Relaxed structures: Fm-3m ScAs(100) on P42/mnm SnO2(100)

6 cells of ScAs(100) on 6 of SnO2(100), with [011] along [01-2]; the film is strained by +4.1% and −2.2% in the plane and −0.2% along its normal. The learned potential PET-MAD placed the film on the substrate, for up to three pairs of terminations. DFT then relaxed up to 6 Å on each side of the interface, with the rest of the substrate held and the rest of the film rigid, and the same atoms of each slab alone.

The interface (30 As, 96 O, 30 Sc and 48 Sn atoms), relaxed in r2SCAN+rVV10:
204
Lattice="6.4097 4.7519 0 -6.4097 9.5039 0 0 0 44.8" pbc="T T F"
O -0.001 1.725 6.535
O -3.206 6.477 6.535
O -0.001 6.477 6.535
O 3.204 6.477 6.535
O -3.206 11.229 6.535
O -0.001 11.229 6.535
Sn 1.601 2.321 7.569
Sn -1.603 7.073 7.569
Sn 1.601 7.073 7.569
Sn 4.806 7.073 7.569
Sn -1.603 11.825 7.569
Sn 1.601 11.825 7.569
O 0 3.425 8.429
O 3.205 3.425 8.429
O -3.205 8.177 8.429
O 0 8.177 8.429
O 3.205 8.177 8.429
O 0 12.929 8.429
O -1.604 5.725 9.086
O 1.601 5.725 9.086
O 4.806 5.725 9.086
O -4.809 10.477 9.086
O -1.604 10.477 9.086
O 1.601 10.477 9.086
Sn -0.001 0.005 9.971
Sn -3.206 4.757 9.971
Sn -0.001 4.757 9.971
Sn 3.203 4.757 9.971
Sn -3.206 9.509 9.971
Sn -0.001 9.509 9.971
O -1.604 3.822 10.879
O 1.601 3.822 10.879
O 4.806 3.822 10.879
O -4.809 8.574 10.879
O -1.604 8.574 10.879
O 1.601 8.574 10.879
O 0 1.451 11.43
O -3.205 6.203 11.43
O 0 6.203 11.43
O 3.205 6.203 11.43
O -3.205 10.955 11.43
O 0 10.955 11.43
Sn -1.602 2.376 12.343
Sn 1.602 2.376 12.343
Sn -4.807 7.128 12.343
Sn -1.602 7.128 12.343
Sn 1.602 7.128 12.343
Sn -1.602 11.88 12.343
O 0 3.3 13.267
O 3.205 3.3 13.267
O -3.205 8.052 13.267
O 0 8.052 13.267
O 3.205 8.052 13.267
O 0 12.803 13.267
O -1.602 5.676 13.796
O 1.602 5.676 13.796
O 4.807 5.676 13.796
O -4.807 10.427 13.796
O -1.602 10.427 13.796
O 1.602 10.427 13.796
Sn 0 0 14.719
Sn -3.205 4.752 14.719
Sn 0 4.752 14.719
Sn 3.205 4.752 14.719
Sn -3.205 9.504 14.719
Sn 0 9.504 14.719
O -1.602 3.828 15.643
O 1.602 3.828 15.643
O 4.807 3.828 15.643
O -4.807 8.58 15.643
O -1.602 8.58 15.643
O 1.602 8.58 15.643
O 0 1.452 16.172
O -3.205 6.204 16.172
O 0 6.204 16.172
O 3.205 6.204 16.172
O -3.205 10.956 16.172
O 0 10.956 16.172
Sn -1.602 2.376 17.095
Sn 1.602 2.376 17.095
Sn -4.807 7.128 17.095
Sn -1.602 7.128 17.095
Sn 1.602 7.128 17.095
Sn -1.602 11.88 17.095
O 0 3.3 18.019
O 3.205 3.3 18.019
O -3.205 8.052 18.019
O 0 8.052 18.019
O 3.205 8.052 18.019
O 0 12.803 18.019
O -1.602 5.676 18.547
O 1.602 5.676 18.547
O 4.807 5.676 18.547
O -4.807 10.427 18.547
O -1.602 10.427 18.547
O 1.602 10.427 18.547
Sn 0 0 19.471
Sn -3.205 4.752 19.471
Sn 0 4.752 19.471
Sn 3.205 4.752 19.471
Sn -3.205 9.504 19.471
Sn 0 9.504 19.471
O -4.806 8.557 20.346
O -1.611 3.824 20.401
O 1.62 3.844 20.396
O 4.802 3.852 20.422
O -1.6 8.569 20.375
O 1.603 8.589 20.429
O 0.026 1.46 20.918
O -3.221 6.158 20.945
O 0.02 6.195 20.932
O -0.063 10.941 20.946
O 3.221 6.196 20.972
O -3.162 10.96 20.986
Sn 1.623 2.419 21.848
Sn -1.59 7.121 21.787
Sn 1.549 11.855 21.782
Sn -1.569 2.352 21.86
Sn 1.619 7.119 21.872
Sn -1.587 11.959 21.93
O -3.243 8.027 22.627
O -0.007 3.392 22.679
O 0.07 12.908 22.73
O 0.004 8.049 22.787
O 3.216 3.332 22.886
O 3.228 8.028 22.864
O -1.652 5.651 23.234
O -4.762 10.465 23.26
O 1.612 5.717 23.372
O 4.925 5.747 23.437
O 1.467 10.537 23.387
O -1.566 10.48 23.451
Sn -3.139 9.401 24.033
Sn -0.018 4.863 24.126
Sn 3.071 9.6 24.117
Sn -6.293 9.566 24.319
Sn -0.114 9.331 24.404
Sn 3.337 4.714 24.455
O -1.762 8.08 24.889
O -1.059 12.957 25.172
O 0.551 3.498 25.339
O 1.627 8.778 25.284
O -4.514 9.264 25.414
O -2.058 5.042 25.703
Sc -1.814 7.015 26.768
As 0.772 6.335 27.124
Sc -0.748 12.394 27.068
As -0.3 0.876 27.233
As -2.325 3.772 27.225
As -1.233 9.718 27.166
Sc 0.396 3.535 27.27
Sc 3.387 5.774 27.304
As -4.455 7.024 27.285
Sc 1.404 9.09 27.34
Sc -4.054 9.889 27.329
As 2.998 3.075 27.361
Sc 0.811 6.413 29.927
As -1.804 6.879 29.893
Sc -0.228 0.873 29.972
Sc 3.001 3.239 30.009
As 0.318 3.654 30.044
Sc -2.309 4.164 30.009
As 3.518 6.093 29.952
Sc -4.481 7.209 29.957
As 1.399 9.171 30.03
Sc -1.248 9.627 29.999
As -3.941 9.97 30.013
As -0.732 12.377 29.991
As -0.207 0.902 32.711
As 2.998 3.278 32.711
Sc 0.327 3.674 32.711
As -2.344 4.07 32.711
Sc 3.532 6.05 32.711
As 0.861 6.446 32.711
Sc -1.81 6.842 32.711
As -4.48 7.238 32.711
Sc 1.395 9.218 32.711
As -1.276 9.614 32.711
Sc -3.946 10.01 32.711
Sc -0.741 12.386 32.711
Sc -0.208 0.907 35.443
Sc 2.997 3.283 35.443
As 0.325 3.675 35.418
Sc -2.344 4.075 35.443
As 3.53 6.051 35.418
Sc 0.86 6.451 35.443
As -1.811 6.843 35.418
Sc -4.481 7.243 35.443
As 1.393 9.219 35.418
Sc -1.276 9.619 35.443
As -3.948 10.011 35.418
As -0.743 12.387 35.418
Sc 0.325 3.682 38.047
Sc 3.53 6.058 38.047
Sc -1.811 6.85 38.047
Sc 1.393 9.226 38.047
Sc -3.948 10.018 38.047
Sc -0.743 12.394 38.047
As -0.207 0.907 38.229
As 2.998 3.283 38.229
As -2.344 4.075 38.229
As 0.861 6.451 38.229
As -4.48 7.243 38.229
As -1.275 9.618 38.229

The strained slab of Fm-3m ScAs(100) alone (30 As and 30 Sc atoms), relaxed in r2SCAN+rVV10:
60
Lattice="6.4097 4.7519 0 -6.4097 9.5039 0 0 0 25.6" pbc="T T F"
As -0.172 0.941 7.282
As 3.033 3.317 7.282
As -2.308 4.109 7.282
As 0.897 6.485 7.282
As -4.445 7.277 7.282
As -1.24 9.653 7.282
Sc 0.361 3.716 7.463
Sc 3.566 6.092 7.463
Sc -1.776 6.884 7.463
Sc 1.429 9.26 7.463
Sc -3.912 10.052 7.463
Sc -0.707 12.428 7.463
Sc -0.173 0.939 10.068
Sc 3.032 3.315 10.068
As 0.361 3.71 10.093
Sc -2.31 4.107 10.068
As 3.566 6.086 10.093
Sc 0.895 6.483 10.068
As -1.775 6.878 10.093
Sc -4.446 7.275 10.068
As 1.429 9.254 10.093
Sc -1.241 9.651 10.068
As -3.912 10.046 10.093
As -0.707 12.422 10.093
As -0.17 0.937 12.8
As 3.034 3.313 12.8
Sc 0.364 3.709 12.8
As -2.307 4.105 12.8
Sc 3.569 6.085 12.8
As 0.898 6.481 12.8
Sc -1.773 6.877 12.8
As -4.444 7.273 12.8
Sc 1.432 9.253 12.8
As -1.239 9.649 12.8
Sc -3.909 10.045 12.8
Sc -0.705 12.421 12.8
Sc -0.171 0.942 15.532
Sc 3.034 3.318 15.532
As 0.362 3.71 15.507
Sc -2.308 4.11 15.532
As 3.567 6.086 15.507
Sc 0.897 6.486 15.532
As -1.775 6.878 15.507
Sc -4.444 7.278 15.532
As 1.43 9.254 15.507
Sc -1.239 9.654 15.532
As -3.911 10.046 15.507
As -0.706 12.422 15.507
Sc 0.362 3.717 18.136
Sc 3.567 6.093 18.136
Sc -1.775 6.885 18.136
Sc 1.43 9.261 18.136
Sc -3.911 10.053 18.136
Sc -0.706 12.429 18.136
As -0.17 0.941 18.318
As 3.034 3.317 18.318
As -2.307 4.109 18.318
As 0.898 6.485 18.318
As -4.443 7.277 18.318
As -1.239 9.653 18.318
